Relaxed structures from a DFT study of these cases:
- a top Al atom (originally bonded to 5 F) carrying 1 hfac (the surface has 1 F fewer) on α-AlF3(01-12) at its fivefold site
- the reaction Al* + 3 F* → Al vacancy + AlF3(g) at a top Al atom (originally bonded to 5 F) on α-AlF3(01-12) at its fivefold site
- the reaction Al(hfac)2* + F* → Al vacancy + AlF(hfac)2(g) at a top Al atom (originally bonded to 5 F) on α-AlF3(01-12) at its fivefold site
- the reaction Al(hfac)* + F* + Hhfac(g) → Al(hfac)2* + HF(g) at a top Al atom (originally bonded to 5 F) on α-AlF3(01-12) at its fivefold site
- a top Al atom (originally bonded to 5 F) carrying 2 hfac (the surface has 2 F fewer) on α-AlF3(01-12) at its fivefold site
- the reaction Al* + 3 F* + 2 Hhfac(g) → Al vacancy + AlF(hfac)2(g) + 2 HF(g) at a top Al atom (originally bonded to 5 F) on α-AlF3(01-12) at its fivefold site
- the etch reaction AlF3(s) + 2 Hhfac(g) → AlF(hfac)2(g) + 2 HF(g) of bulk AlF3 (R-3c)
- the vacancy left by removing a top Al atom (originally bonded to 5 F) and 3 F on α-AlF3(01-12) at its fivefold site

They can include metastable forms and reference structures, such as a clean host or a free molecule. Learned potentials proposed many of the starting structures, and made any amorphous part.

A slab (Al48C10F154H2O4), relaxed in r2SCAN+rVV10 with the first 56 atoms held:
218
Lattice="13.872 0 0 0.5614 13.8607 0 0 0 30" pbc="T T F"
F 6.68 0.451 6
F 13.616 0.451 6.001
F 3.353 3.916 6
F 10.285 3.914 6.001
F 6.958 7.379 6.001
F 13.898 7.383 6
F 3.633 10.847 6
F 10.57 10.849 6
F 1.965 0.369 7.363
F 8.901 0.369 7.363
F 3.991 1.794 7.396
F 10.927 1.794 7.397
F 5.574 3.834 7.363
F 12.509 3.834 7.362
F 0.663 5.26 7.395
F 7.6 5.259 7.396
F 2.246 7.3 7.363
F 9.181 7.299 7.362
F 4.272 8.725 7.396
F 11.207 8.725 7.395
F 5.854 10.765 7.363
F 12.791 10.765 7.363
F 0.944 12.19 7.396
F 7.88 12.19 7.396
Al 0.153 0.141 7.579
Al 7.089 0.141 7.579
Al 3.762 3.606 7.579
Al 10.697 3.606 7.58
Al 0.434 7.072 7.579
Al 7.37 7.071 7.579
Al 4.042 10.536 7.579
Al 10.978 10.537 7.579
Al 3.605 0.18 7.966
Al 10.541 0.18 7.967
Al 0.277 3.646 7.966
Al 7.214 3.645 7.967
Al 3.886 7.111 7.966
Al 10.822 7.111 7.965
Al 0.559 10.576 7.966
Al 7.494 10.576 7.966
F 6.93 1.913 8.076
F 13.866 1.913 8.076
F 2.002 3.298 8.083
F 8.938 3.297 8.086
F 3.603 5.378 8.076
F 10.539 5.378 8.075
F 5.611 6.763 8.085
F 12.546 6.763 8.082
F 7.211 8.843 8.075
F 14.147 8.843 8.077
F 2.283 10.227 8.084
F 9.219 10.228 8.083
F 3.883 12.308 8.076
F 10.819 12.308 8.077
F 5.891 13.693 8.084
F 12.827 13.693 8.084
F 4.138 3.33 9.41
F 0.821 6.796 9.41
F 7.735 6.819 9.448
F 4.426 10.269 9.421
F 11.362 10.276 9.422
F 1.071 13.736 9.441
F 8.019 13.731 9.412
F 11.049 3.369 9.48
F 3.311 0.599 9.619
F 10.254 0.62 9.613
F 6.913 4.073 9.611
F 13.802 4.062 9.608
F 3.583 7.539 9.615
F 10.512 7.522 9.615
F 7.189 10.996 9.615
F 14.122 11.004 9.615
F 2.108 4.045 10.822
F 12.68 7.529 10.839
F 5.463 0.61 10.91
F 0.653 2.003 10.877
F 7.603 2.01 10.865
F 9.066 4.079 10.934
F 4.265 5.472 10.875
F 5.74 7.53 10.911
F 0.953 8.943 10.866
F 7.895 8.947 10.9
F 2.419 10.99 10.88
F 9.361 11.012 10.882
F 4.585 12.41 10.886
F 11.509 12.421 10.88
F 12.395 0.593 10.991
F 11.21 5.472 10.98
Al 7.208 0.271 11.126
Al 3.861 3.735 11.119
Al 0.553 7.2 11.121
Al 4.176 10.667 11.136
Al 11.108 10.682 11.139
Al 0.292 0.265 11.175
Al 7.493 7.207 11.199
Al 10.66 0.286 11.34
Al 0.397 3.736 11.325
Al 7.347 3.743 11.34
Al 10.798 3.747 11.256
Al 4.027 7.205 11.349
Al 10.964 7.221 11.344
Al 0.706 10.667 11.344
Al 7.644 10.672 11.346
Al 3.754 0.273 11.364
F 3.482 2.034 11.612
F 10.401 2.033 11.637
F 5.585 3.401 11.571
F 12.526 3.411 11.649
F 7.085 5.494 11.615
F 14.04 5.501 11.599
F 2.268 6.883 11.595
F 9.222 6.884 11.613
F 3.775 8.972 11.618
F 10.715 8.991 11.607
F 5.89 10.343 11.612
F 12.823 10.35 11.611
F 7.369 12.438 11.6
F 14.329 12.424 11.631
F 2.579 13.782 11.595
F 9.475 13.79 11.557
F 3.469 4.181 12.839
F 0.117 0.708 12.921
F 6.984 0.725 12.884
F 7.218 7.656 12.931
F 14.125 7.664 12.854
F 3.874 11.15 12.864
F 10.848 11.18 12.892
F 7.794 3.41 13.046
F 0.812 3.452 13.033
F 11.44 6.996 13.033
F 8.072 10.431 13.05
F 4.136 0.035 13.104
F 10.86 0.014 13.094
F 10.47 4.122 13.065
F 4.39 6.906 13.062
F 1.069 10.376 13.068
F 5.646 4.129 14.045
F 7.814 5.565 14.216
F 9.396 7.664 14.253
F 8.196 12.554 14.346
F 12.659 4.088 14.376
F 0.929 5.584 14.381
F 2.408 7.527 14.415
F 4.607 9.06 14.377
F 11.558 9.126 14.374
F 6.042 11.071 14.383
F 1.273 12.475 14.427
F 2.15 0.628 14.532
F 4.283 2.146 14.523
F 10.97 2.152 14.454
Al 3.954 3.879 14.473
Al 0.664 7.321 14.495
Al 4.317 10.79 14.495
Al 11.238 10.846 14.539
Al 0.423 0.351 14.622
Al 7.296 0.41 14.551
Al 7.669 7.322 14.647
F 12.983 11.076 14.568
F 12.57 0.027 14.795
F 9.034 0.616 14.849
Al 0.533 3.838 14.823
Al 7.304 3.923 14.762
Al 10.915 3.92 14.829
Al 11.11 7.4 14.821
Al 10.83 0.407 14.895
Al 4.196 7.312 14.892
Al 0.912 10.735 14.911
Al 7.804 10.8 14.874
Al 3.901 0.372 14.973
F 7.073 2.1 14.998
F 2.327 3.531 15.049
F 10.735 5.661 15.041
F 2.699 10.41 15.031
F 5.699 0.048 15.139
F 0.187 2.048 15.095
F 3.872 5.49 15.142
F 5.955 7.01 15.055
F 12.91 7.022 15.086
F 0.539 8.959 15.1
F 7.456 9.055 15.064
F 9.619 10.504 15.098
F 4.15 12.424 15.142
F 11.077 12.492 15.212
O 9.051 3.798 15.645
F 6.598 4.255 16.269
F 0.326 4.239 16.45
O 8.197 6.913 16.352
F 10.838 7.819 16.427
F 7.546 11.289 16.449
F 3.88 7.745 16.469
F 0.791 11.026 16.545
F 3.652 0.736 16.579
O 11.154 0.919 16.634
O 11.441 3.725 16.59
F 0.877 13.771 16.667
C 8.927 3.985 16.966
F 8.52 1.621 17.14
C 12.204 1.078 17.344
F 12.958 12.601 17.327
C 8.732 6.483 17.372
C 12.204 3.5 17.551
C 13.621 13.693 17.583
C 8.989 5.127 17.703
F 12.452 5.848 17.831
C 12.673 2.231 17.921
C 8.698 2.734 17.85
F 8.813 8.74 18.108
C 12.521 4.693 18.473
C 8.916 7.494 18.529
H 13.485 2.173 18.629
F 7.627 2.905 18.621
F 9.75 2.534 18.669
H 9.077 4.962 18.772
F 14.189 13.629 18.763
F 13.699 4.576 19.076
F 10.085 7.315 19.145
F 11.57 4.695 19.44
F 7.937 7.264 19.43
